Relaxed structures from a DFT study of these cases:
- an O vacancy near the interface of amorphous Al2O3 on amorphous InGa3Zn2O8
- an O vacancy with added N near the interface of amorphous Al2O3 on amorphous InGa3Zn2O8

They can include metastable forms and reference structures, such as a clean host or a free molecule. Learned potentials proposed many of the starting structures, and made any amorphous part.

A periodic cell (Al52Ga30In10NO157Zn20, charge +1), relaxed in r2SCAN:
270
Lattice="11 0 0 0 11 0 0 0 25.3497" pbc="T T T"
Ga 8.365 3.905 0.226
O 7.878 9.386 0.213
O 0.283 9.902 0.284
In 2.514 3.896 0.446
Zn 7.588 0.342 0.722
Zn 3.608 0.672 0.68
O 5.598 7.189 0.694
Ga 9.589 9.091 0.928
Ga 5.544 5.236 0.956
Ga 3.437 7.334 1.003
O 5.793 3.199 1.2
O 3.686 5.462 1.161
O 8.953 5.46 1.154
O 1.516 7.726 1.204
In 10.989 6.186 1.26
O 8.98 2.816 1.604
O 2.987 2.276 1.676
Zn 10.924 2.852 1.706
O 3.29 10.095 1.72
O 0.363 0.972 1.775
Zn 1.436 9.712 1.911
O 8.988 10.556 2.134
O 6.281 0.355 2.179
O 0.789 4.448 2.321
O 9.865 7.799 2.323
Ga 6.043 2.1 2.61
O 6.012 5.512 2.791
Zn 8.298 6.413 2.75
O 3.935 7.808 2.774
O 7.253 8.006 3.065
Ga 10.287 0.367 3.178
Zn 8.694 3.697 3.254
Ga 5.626 7.288 3.335
Ga 3.845 9.851 3.44
Ga 2.82 1.99 3.457
In 7.288 10.014 3.47
O 0.381 9.826 3.619
O 4.644 2.54 3.844
O 7.284 2.48 3.926
Zn 4.76 4.576 3.876
O 0.919 6.697 3.867
Ga 10.7 8.07 3.961
O 2.859 0.324 4.137
Ga 1.258 4.791 4.077
O 10.017 1.869 4.278
O 8.729 5.256 4.292
Zn 2.769 7.118 4.273
O 5.415 9.733 4.379
O 1.753 2.931 4.579
O 3.099 5.207 4.652
O 8.689 10.686 4.907
O 2.94 8.879 5.017
Ga 8.314 1.533 5.183
O 5.194 7.198 5.164
Zn 1.61 10.323 5.159
Ga 5.491 2.45 5.535
O 5.897 4.261 5.607
O 10.032 7.996 5.641
O 0.517 4.685 5.828
Zn 10.701 2.893 5.873
Ga 4.598 8.813 5.948
O 6.643 1.111 6.028
In 7.802 4.995 6.177
Zn 4.779 5.836 6.393
O 8.739 2.872 6.494
In 2.436 3.822 6.517
Zn 10.759 6.329 6.571
O 4.051 2.405 6.702
In 9.165 9.589 6.687
O 0.588 10.238 6.742
O 4.524 10.411 6.956
O 7.125 9.166 7.191
Ga 6.302 10.793 7.302
O 0.955 2.429 7.448
O 9.17 5.777 7.461
O 1.303 7.025 7.548
O 3.619 5.064 7.712
O 6.295 5.991 7.66
Zn 1.47 0.553 7.838
O 4.195 8.013 7.763
Ga 0.873 8.722 7.872
O 8.922 0.27 8.049
Ga 4.452 1.886 8.409
In 8.06 2.193 8.471
O 10.111 8.885 8.543
O 6.151 1.152 8.615
Ga 3.858 9.756 8.641
Zn 2.879 6.642 8.729
In 6.167 7.829 8.72
O 3.168 0.701 8.876
Ga 5.44 4.807 8.924
O 2.052 9.487 9.016
O 7.132 3.974 9.094
Ga 0.4 2.699 9.228
Zn 8.805 5.055 9.166
O 9.679 3.209 9.539
O 4.481 3.278 9.598
O 5.478 9.687 9.588
O 0.305 0.826 9.718
O 1.583 3.99 9.818
Ga 9.644 10.885 9.754
Ga 9.439 7.909 9.938
O 4.735 6.225 9.96
O 7.696 7.412 10.029
O 9.914 6.197 10.437
Zn 2.092 0.062 10.468
Zn 6.275 0.265 10.47
O 8.262 0.974 10.54
O 1.983 6.905 10.632
Ga 3.07 3.319 10.756
O 9.765 9.45 11.036
In 0.658 5.39 11.2
O 2.336 1.79 11.442
O 3.08 9.744 11.443
In 9.152 2.564 11.642
Zn 7.91 6.163 11.574
O 5.279 1.178 11.807
Ga 4.397 6.17 11.777
Ga 2.16 8.253 11.89
O 10.943 3.591 12.105
O 8.071 4.338 12.146
O 3.553 4.499 12.111
O 6.094 6.539 12.384
Ga 1.135 1.495 12.809
Zn 4.053 10.75 12.781
O 10.308 1.157 12.915
O 3.51 7.398 12.899
Ga 9.808 9.034 12.857
O 8.554 7.639 12.977
O 0.606 8.344 13.062
O 0.636 5.7 13.348
Ga 6.167 1.468 13.393
Ga 6.755 7.859 13.432
O 2.058 0.057 13.503
O 6.915 9.747 13.472
O 7.875 2.204 13.686
Zn 3.546 3.53 13.759
Al 0.217 4.085 13.849
Al 8.045 4.048 13.858
O 1.535 2.845 14.006
N 5.767 10.692 14.013
Al 0.593 7.1 14.373
O 9.662 10.017 14.422
O 5.106 2.549 14.469
Ga 9.518 0.97 14.626
O 9.618 3.971 14.591
Al 3.7 7.453 14.678
O 7.424 5.488 14.761
O 4.125 5.679 15.013
O 5.696 7.579 15.002
O 3.349 9.228 15.094
Al 2.031 10.486 15.133
O 2.049 6.894 15.312
Al 7.021 10.123 15.316
O 10.18 7.347 15.446
Al 5.801 5.771 15.58
O 3.118 3.538 15.769
O 8.151 0.362 15.898
O 10.634 1.936 15.887
Al 1.51 2.555 15.875
O 0.767 4.337 15.861
Al 2.491 5.231 15.9
Al 8.56 6.589 15.859
O 2.333 0.983 16.032
O 8.03 8.51 15.966
Al 9.941 9.083 16.003
O 0.682 9.709 16.021
Al 4.717 2.923 16.174
Al 9.931 3.632 16.39
O 5.809 4.247 16.594
O 5.809 9.791 16.561
Al 4.129 9.407 16.674
O 8.15 2.87 16.912
O 9.046 5.192 16.898
Al 6.343 8.139 16.937
O 6.916 6.431 17.049
O 4.355 7.721 17.195
Al 7.407 4.412 17.364
Al 8.042 1.215 17.466
O 4.478 1.908 17.556
O 2.666 5.403 17.643
O 2.969 10.217 17.598
Al 1.221 9.666 17.745
O 1.643 2.608 17.807
Al 2.805 1.049 17.886
O 10.252 9.143 18.049
O 10.395 3.488 18.205
Al 3.025 7.052 18.204
O 1.53 8.005 18.21
O 6.661 0.592 18.348
Al 1.346 4.377 18.404
O 9.466 0.84 18.459
Al 0.023 1.834 18.549
O 1.003 0.239 18.574
O 0.239 5.745 18.566
O 6.946 8.495 18.558
Al 10.898 7.449 18.943
Al 9.595 5.069 18.956
Al 7.407 6.827 19.033
O 7.625 4.84 19.07
O 9.144 6.891 19.067
Al 5.274 1.559 19.166
Al 9.56 10.278 19.337
Al 6.481 10.057 19.445
O 3.536 0.976 19.609
O 4.814 9.371 19.662
O 3.554 6.829 19.84
O 6.088 2.921 20.099
O 1.99 4.275 20.112
O 6.042 6.434 20.093
O 8.084 10.12 20.24
O 0.574 1.92 20.255
Al 1.089 0.169 20.478
O 5.806 0.478 20.623
Al 6.215 4.698 20.552
O 2.227 9.785 20.588
O 9.901 4.726 20.676
O 0.333 7.509 20.66
Al 5.01 7.856 20.664
Al 3.903 10.527 20.671
O 10.559 10.319 20.756
Al 3.045 5.521 20.883
Al 1.396 3.044 21.275
O 4.467 4.589 21.394
Al 6.675 1.826 21.482
Al 0.154 5.853 21.563
Al 1.851 8.186 21.552
O 6.389 8.609 21.567
O 3.7 8.238 21.91
Al 7.731 9.599 21.907
O 8.354 2.361 21.965
O 7.287 4.894 22.026
O 1.903 6.275 21.981
Al 8.977 4.232 22.148
O 1.101 0.426 22.271
O 2.777 2.453 22.26
O 0.502 4 22.414
O 4.018 10.961 22.481
Al 10.73 10.194 22.598
Al 4.219 3.39 22.679
O 9.211 9.07 22.724
O 7.204 0.123 22.846
O 5.72 2.472 22.838
O 9.861 6.057 22.76
O 0.924 8.852 23.041
Al 2.574 0.827 23.056
Al 6.663 5.778 23.446
O 5.088 6.398 23.38
Al 8.545 1.386 23.466
Al 4.297 7.915 23.507
Al 5.474 10.822 23.532
Al 9.329 7.488 23.563
O 10.039 0.49 23.877
O 9.329 3.775 23.942
O 7.658 7.127 24.044
Al 0.094 3.969 24.095
O 5.476 9.154 24.133
O 4.107 3.494 24.433
O 2.963 8.018 24.647
O 2.159 0.55 24.706
Al 5.767 2.609 24.773
O 6.698 4.59 24.821
Al 1.137 8.397 24.792
O 5.178 0.88 24.904
O 7.59 1.931 24.867
O 0.975 5.173 25.011
O 10.354 7.706 24.994
O 0.565 2.596 25.098
Al 6.661 8.213 25.075
Al 0.453 0.753 25.248

A periodic cell (Al52Ga30In10NO157Zn20, net moment 1 μB), relaxed in r2SCAN:
270
Lattice="11 0 0 0 11 0 0 0 25.3497" pbc="T T T"
O 7.871 9.363 0.219
Ga 8.341 3.92 0.282
O 0.307 9.915 0.283
In 2.523 3.9 0.429
Zn 7.539 0.306 0.644
Zn 3.632 0.682 0.714
O 5.603 7.188 0.661
Ga 9.601 9.095 0.924
Ga 5.546 5.235 0.951
Ga 3.468 7.35 0.984
O 3.692 5.473 1.136
O 8.967 5.49 1.114
O 5.83 3.2 1.202
O 1.545 7.737 1.181
In 0.013 6.204 1.264
O 9.005 2.841 1.63
O 3.025 2.303 1.684
Zn 10.946 2.881 1.716
O 3.318 10.085 1.719
O 0.381 1.003 1.781
Zn 1.463 9.703 1.906
O 9.006 10.555 2.118
O 6.29 0.342 2.156
O 0.818 4.47 2.318
O 9.886 7.795 2.322
Ga 6.063 2.083 2.611
O 6.021 5.514 2.78
Zn 8.32 6.382 2.767
O 3.962 7.81 2.764
O 7.277 7.989 3.067
Ga 10.298 0.373 3.168
Zn 8.731 3.627 3.336
Ga 5.645 7.286 3.343
Ga 3.876 9.847 3.444
In 7.312 10.008 3.441
Ga 2.847 2.006 3.462
O 0.4 9.831 3.599
O 0.977 6.716 3.84
O 7.297 2.409 3.944
O 4.674 2.52 3.86
Zn 4.806 4.556 3.895
Ga 10.735 8.068 3.955
O 2.886 0.331 4.115
Ga 1.299 4.808 4.074
O 10.016 1.866 4.283
O 8.721 5.226 4.307
Zn 2.822 7.13 4.308
O 5.45 9.751 4.38
O 1.776 2.942 4.577
O 3.137 5.207 4.653
O 8.692 10.662 4.909
O 2.984 8.904 5.026
Zn 1.636 10.34 5.135
Ga 8.322 1.494 5.23
O 5.184 7.212 5.158
Ga 5.503 2.418 5.569
O 5.919 4.231 5.603
O 10.055 7.975 5.622
O 0.541 4.699 5.81
Zn 10.696 2.923 5.889
Ga 4.657 8.848 5.975
O 6.669 1.115 6.13
In 7.812 4.981 6.229
Zn 4.806 5.831 6.382
O 8.763 2.846 6.504
In 2.447 3.835 6.534
Zn 10.777 6.32 6.61
O 4.054 2.406 6.729
In 9.12 9.536 6.677
O 0.588 10.28 6.692
O 4.555 10.442 6.991
O 7.085 9.127 7.188
Ga 6.334 10.786 7.429
O 0.953 2.469 7.453
O 9.222 5.706 7.483
O 1.383 7.029 7.479
O 6.32 5.99 7.612
O 3.657 5.062 7.72
Zn 1.477 0.592 7.78
O 4.233 8.04 7.767
Ga 0.885 8.723 7.765
O 8.82 0.214 8.076
O 10.124 8.78 8.403
Ga 4.436 1.897 8.45
In 8.038 2.204 8.491
O 6.124 1.16 8.714
Zn 2.947 6.69 8.697
Ga 3.864 9.774 8.667
In 6.184 7.785 8.769
O 3.137 0.712 8.889
Ga 5.455 4.804 8.925
O 2.04 9.483 8.931
O 7.138 3.993 9.055
Ga 0.382 2.756 9.243
Zn 8.818 5.114 9.261
O 9.649 3.205 9.525
O 5.516 9.695 9.601
O 0.248 0.859 9.671
O 4.501 3.277 9.655
O 1.651 3.958 9.822
Ga 9.577 10.931 9.782
O 4.855 6.277 9.913
O 7.806 7.184 9.924
Ga 9.51 7.852 9.854
O 10.188 6.232 10.304
Zn 1.89 0.029 10.37
Zn 6.283 0.245 10.589
O 8.217 0.998 10.572
O 2.333 6.907 10.73
Ga 3.099 3.317 10.841
O 9.766 9.425 10.904
In 0.843 5.445 11.21
O 3.002 9.832 11.338
O 2.436 1.73 11.518
In 9.152 2.589 11.684
Zn 7.724 6.216 11.698
Ga 4.257 6.379 11.706
O 5.34 1.087 12.044
O 10.954 3.643 11.965
Ga 2.239 8.342 11.999
O 3.506 4.639 12.067
O 8.145 4.393 12.155
O 5.96 6.758 12.373
Zn 3.697 0.205 12.504
Ga 9.799 8.972 12.733
O 10.344 1.175 12.816
Ga 1.131 1.535 12.871
O 8.368 7.797 12.851
O 0.604 8.298 12.936
O 3.487 7.491 13.08
O 0.722 5.669 13.34
Ga 6.602 8.13 13.446
Ga 6.208 1.729 13.537
O 2.025 0.083 13.586
O 6.111 9.869 13.639
O 8.045 2.016 13.735
Al 0.081 4.089 13.696
O 6.01 3.584 13.753
Zn 4.185 4.186 13.792
Al 7.796 4.071 13.866
O 1.347 2.907 14.032
O 9.635 10.037 14.157
Al 0.691 7.111 14.315
Ga 9.491 0.924 14.588
O 9.539 4.043 14.565
O 7.473 5.615 14.798
Al 3.763 7.585 14.964
O 3.542 9.456 14.97
Al 5.147 10.284 15.028
N 5.205 1.192 15.088
O 4.195 5.742 15.089
O 5.746 7.636 15.122
O 10.268 7.351 15.249
Al 2.085 10.51 15.271
O 2.081 6.904 15.35
O 3.273 3.49 15.531
Al 5.882 5.798 15.685
Al 8.781 6.526 15.724
O 10.643 1.964 15.841
Al 1.478 2.575 15.819
Al 9.696 9.358 15.832
Al 2.534 5.181 15.865
O 0.59 9.77 16.012
O 2.357 1.057 16.057
O 0.84 4.333 16.074
O 8.252 8.244 16.068
Al 4.724 2.712 16.214
O 8.751 10.992 16.181
Al 9.89 3.567 16.35
O 5.848 4.097 16.512
O 5.622 9.771 16.639
Al 6.633 8.278 16.726
O 8.168 2.722 16.863
O 8.986 5.143 16.909
O 3.996 7.69 17.083
O 6.69 6.432 17.189
Al 7.399 4.254 17.353
Al 8.137 1.044 17.469
O 2.836 10.22 17.509
O 2.665 5.29 17.621
O 4.378 1.971 17.735
Al 4.262 9.306 17.672
O 1.608 2.58 17.831
Al 1.059 9.646 17.752
Al 2.718 1.061 17.933
Al 2.815 6.944 18.148
O 10.373 3.498 18.206
Al 1.211 4.368 18.234
O 1.436 8.005 18.268
O 10.266 9.167 18.278
O 6.666 0.554 18.369
O 6.898 8.543 18.498
O 0.964 0.238 18.621
Al 0.011 1.855 18.602
O 0.179 5.787 18.556
O 9.459 0.928 18.651
Al 9.541 5.072 18.929
Al 7.294 6.813 18.894
Al 10.777 7.484 18.984
O 7.572 4.707 19.061
O 9.03 6.851 19.086
Al 5.264 1.512 19.216
O 4.682 9.349 19.434
Al 9.603 10.347 19.437
Al 6.525 10 19.533
O 3.445 0.904 19.677
O 3.521 6.814 19.759
O 1.918 4.306 20.056
O 6.037 6.395 20.09
O 6.091 2.81 20.202
O 0.575 1.921 20.308
O 8.116 10.199 20.298
Al 1.115 0.18 20.511
Al 6.243 4.627 20.503
O 5.701 0.361 20.617
Al 4.96 7.782 20.553
O 2.205 9.749 20.622
O 9.887 4.732 20.663
O 0.247 7.484 20.713
Al 3.881 10.49 20.721
Al 3.025 5.492 20.802
O 10.577 10.354 20.86
Al 1.423 3.075 21.24
O 4.456 4.574 21.347
O 6.327 8.768 21.263
Al 0.156 5.818 21.545
Al 1.8 8.17 21.531
Al 6.698 1.677 21.569
O 3.734 8.26 21.834
O 1.925 6.284 21.941
Al 7.699 9.633 21.916
O 8.375 2.368 21.967
O 7.284 4.874 22.014
Al 8.961 4.221 22.087
O 1.124 0.427 22.326
O 2.786 2.48 22.265
O 0.523 4.011 22.404
O 3.987 10.951 22.528
Al 10.729 10.227 22.644
Al 4.244 3.398 22.657
O 7.086 0.129 22.776
O 9.88 5.975 22.826
O 9.171 9.084 22.763
O 5.722 2.452 22.866
Al 2.581 0.872 23.084
O 0.905 8.841 23.051
O 5.098 6.404 23.324
Al 6.662 5.765 23.415
Al 4.291 7.91 23.448
Al 9.351 7.473 23.547
Al 5.456 10.822 23.536
Al 8.796 1.76 23.585
O 10.08 0.57 23.944
O 9.348 3.611 23.936
O 7.657 7.129 23.981
O 5.516 9.122 24.046
Al 0.117 4.014 24.078
O 4.127 3.502 24.428
O 2.985 8.032 24.617
O 2.192 0.6 24.744
Al 5.773 2.594 24.767
O 6.718 4.609 24.817
Al 1.15 8.403 24.786
O 5.21 0.855 24.94
O 7.598 1.954 24.887
O 0.985 5.213 25
O 10.354 7.718 24.994
Al 6.671 8.195 25.038
O 0.606 2.648 25.107
Al 0.487 0.782 25.272

A periodic cell (Al52Ga30In10NO157Zn20, net moment 1 μB), relaxed in r2SCAN:
270
Lattice="11 0 0 0 11 0 0 0 25.3497" pbc="T T T"
Ga 8.379 3.904 0.226
O 7.871 9.376 0.226
O 0.291 9.904 0.282
In 2.527 3.897 0.425
Zn 7.563 0.329 0.714
Zn 3.621 0.673 0.679
O 5.632 7.192 0.756
Ga 9.591 9.091 0.922
Ga 5.553 5.23 0.957
Ga 3.439 7.333 1
O 5.794 3.189 1.202
O 3.694 5.464 1.156
O 8.954 5.458 1.17
O 1.519 7.724 1.196
In 10.986 6.189 1.251
O 8.989 2.819 1.609
O 2.993 2.284 1.669
Zn 10.931 2.865 1.685
O 3.293 10.1 1.724
O 0.368 0.984 1.761
Zn 1.443 9.701 1.901
O 8.98 10.555 2.134
O 6.268 0.351 2.183
O 0.786 4.457 2.317
O 9.861 7.798 2.321
Ga 6.032 2.097 2.616
O 6.005 5.494 2.803
Zn 8.303 6.405 2.771
O 3.921 7.809 2.775
O 7.257 7.987 3.128
Ga 10.287 0.378 3.15
Zn 8.688 3.691 3.261
Ga 5.615 7.276 3.316
Ga 2.808 2.004 3.448
Ga 3.841 9.854 3.446
In 7.276 10.005 3.465
O 0.37 9.827 3.594
O 4.633 2.542 3.852
O 7.277 2.471 3.925
Zn 4.752 4.58 3.897
O 0.926 6.707 3.86
Ga 10.696 8.07 3.958
O 2.858 0.339 4.129
Ga 1.246 4.801 4.071
O 10 1.848 4.278
O 8.715 5.24 4.314
Zn 2.773 7.124 4.302
O 5.406 9.744 4.391
O 1.737 2.936 4.571
O 3.084 5.202 4.674
O 8.639 10.677 4.927
O 2.925 8.9 5.022
O 5.136 7.196 5.149
Zn 1.589 10.345 5.122
Ga 8.291 1.522 5.188
Ga 5.453 2.453 5.554
O 5.875 4.257 5.625
O 10.017 7.992 5.633
O 0.493 4.685 5.814
Zn 10.684 2.893 5.854
Ga 4.59 8.819 5.959
O 6.615 1.13 6.054
In 7.785 4.978 6.209
Zn 4.769 5.852 6.416
O 8.729 2.851 6.493
In 2.414 3.86 6.521
Zn 10.71 6.309 6.583
O 4.009 2.422 6.718
In 9.098 9.569 6.688
O 0.514 10.287 6.668
O 4.492 10.423 6.963
O 7.059 9.16 7.191
Ga 6.269 10.803 7.315
O 0.933 2.45 7.434
O 1.318 7.028 7.436
O 9.166 5.711 7.497
Zn 1.476 0.573 7.737
O 6.286 5.997 7.655
Ga 0.818 8.716 7.727
O 3.609 5.08 7.752
O 4.181 8.015 7.773
O 8.84 0.253 8.075
Ga 4.402 1.904 8.43
O 10.087 8.809 8.449
In 8.022 2.217 8.473
O 6.098 1.158 8.637
Ga 3.819 9.76 8.641
Zn 2.83 6.68 8.714
In 6.152 7.811 8.769
O 1.985 9.522 8.846
O 3.115 0.715 8.874
Ga 5.419 4.819 8.946
O 7.099 3.984 9.085
Ga 0.348 2.744 9.2
Zn 8.727 5.137 9.27
O 9.63 3.222 9.544
O 4.475 3.275 9.641
O 5.436 9.674 9.602
O 0.22 0.886 9.703
O 1.577 3.971 9.819
Ga 9.566 10.945 9.78
Ga 9.484 7.912 9.926
O 4.836 6.279 9.984
O 7.754 7.34 9.982
Zn 1.843 0.001 10.321
Zn 6.28 0.214 10.442
O 9.994 6.226 10.424
O 8.175 0.996 10.562
O 2.007 6.912 10.597
Ga 3.054 3.355 10.796
O 9.839 9.495 10.964
In 0.685 5.387 11.225
O 2.918 9.771 11.277
O 2.431 1.743 11.468
In 9.133 2.609 11.671
Ga 4.481 6.335 11.799
Zn 7.876 6.331 11.771
Ga 2.15 8.253 11.882
O 5.279 0.93 11.952
O 3.554 4.635 12.041
O 0.009 3.517 12.079
O 8.184 4.449 12.136
Zn 3.584 0.175 12.426
O 6.107 6.938 12.435
Ga 1.046 1.586 12.743
O 10.269 1.083 12.813
Ga 9.887 9.179 12.833
O 3.491 7.474 12.928
O 8.492 7.959 12.909
O 0.612 8.34 13.023
O 0.557 5.676 13.335
Ga 6.331 1.175 13.381
O 1.932 0.071 13.47
O 7.938 2.066 13.564
Ga 6.788 8.29 13.584
Zn 4.059 3.969 13.746
Al 7.832 4.07 13.833
Al 0.157 4.056 13.88
O 5.995 4.084 13.936
O 6.645 10.191 13.872
O 1.417 2.794 14.025
Al 0.632 7.092 14.341
O 9.725 10.082 14.425
Ga 9.523 0.991 14.61
O 9.529 3.835 14.573
O 7.688 5.672 14.771
Al 3.739 7.494 14.761
O 4.125 5.709 14.926
O 5.778 7.559 15.03
Al 5.908 5.526 15.124
O 3.386 9.298 15.079
Al 2.029 10.493 15.111
N 5.643 1.423 15.161
O 2.073 6.872 15.281
O 10.289 7.354 15.429
O 3.314 3.447 15.543
Al 6.63 10.825 15.548
Al 1.56 2.522 15.813
O 0.841 4.313 15.819
Al 2.546 5.178 15.826
O 10.638 1.898 15.931
Al 8.694 6.605 15.927
O 8.22 0.405 16.013
O 2.396 0.959 16.023
Al 9.935 9.083 15.959
O 0.698 9.718 16.032
O 8.204 8.39 16.052
Al 4.847 2.816 16.23
Al 9.89 3.582 16.388
O 5.849 4.255 16.534
O 5.746 9.758 16.548
Al 4.078 9.351 16.724
Al 6.523 8.126 16.756
O 8.159 2.934 16.972
O 9.151 5.188 16.951
O 4.193 7.652 17.05
O 7.025 6.42 17.169
Al 7.401 4.535 17.352
Al 8.093 1.296 17.552
O 2.664 5.32 17.578
O 4.41 2.012 17.7
O 2.971 10.214 17.658
O 1.677 2.59 17.758
Al 1.211 9.653 17.758
Al 2.804 1.047 17.914
Al 2.98 6.98 18.142
O 10.295 9.162 18.114
O 10.464 3.489 18.204
O 1.521 7.984 18.21
O 6.639 0.63 18.307
Al 1.33 4.348 18.367
Al 0.058 1.829 18.537
O 6.923 8.549 18.474
O 1.012 0.24 18.583
O 9.477 0.876 18.554
O 0.275 5.748 18.636
Al 9.602 5.074 18.945
Al 7.409 6.882 18.954
Al 10.895 7.462 18.956
O 7.652 4.805 19.1
O 9.152 6.902 19.087
Al 5.246 1.586 19.227
Al 6.485 10.078 19.373
Al 9.569 10.279 19.362
O 3.513 0.951 19.677
O 4.836 9.374 19.674
O 3.576 6.806 19.775
O 6.089 2.935 20.134
O 2.034 4.245 20.077
O 6.088 6.462 20.079
O 8.068 10.082 20.226
O 0.61 1.922 20.252
Al 1.105 0.173 20.482
Al 6.288 4.724 20.512
O 5.845 0.49 20.62
Al 5.028 7.844 20.637
O 2.216 9.759 20.602
O 9.908 4.718 20.678
O 0.311 7.535 20.682
Al 3.888 10.488 20.683
Al 3.066 5.51 20.831
O 10.555 10.351 20.786
Al 1.433 3.047 21.26
O 4.497 4.626 21.402
Al 6.688 1.842 21.486
Al 0.153 5.856 21.528
Al 1.845 8.167 21.541
O 6.365 8.578 21.639
O 1.91 6.258 21.928
O 3.705 8.196 21.89
Al 7.719 9.576 21.895
O 8.368 2.354 21.981
O 7.305 4.896 22.035
Al 8.992 4.228 22.147
O 1.125 0.422 22.282
O 2.809 2.459 22.264
O 0.524 3.987 22.404
O 4.032 10.938 22.488
Al 10.742 10.192 22.599
Al 4.247 3.414 22.669
O 9.211 9.067 22.723
O 9.892 6.053 22.765
O 7.217 0.102 22.861
O 5.736 2.474 22.851
O 0.931 8.844 23.046
Al 2.599 0.835 23.054
Al 6.676 5.772 23.45
Al 8.548 1.36 23.468
O 5.101 6.393 23.471
Al 4.308 7.913 23.492
Al 5.489 10.804 23.533
Al 9.341 7.484 23.552
O 10.053 0.486 23.883
O 9.344 3.789 23.949
Al 0.11 3.981 24.077
O 7.676 7.115 24.056
O 5.468 9.147 24.164
O 4.125 3.499 24.43
O 2.973 8.017 24.643
O 2.176 0.559 24.706
Al 5.779 2.606 24.769
O 6.713 4.582 24.831
Al 1.144 8.394 24.787
O 5.195 0.872 24.905
O 7.605 1.923 24.871
O 0.987 5.18 25.006
O 10.355 7.709 24.995
O 0.58 2.605 25.088
Al 6.663 8.194 25.078
Al 0.465 0.758 25.234
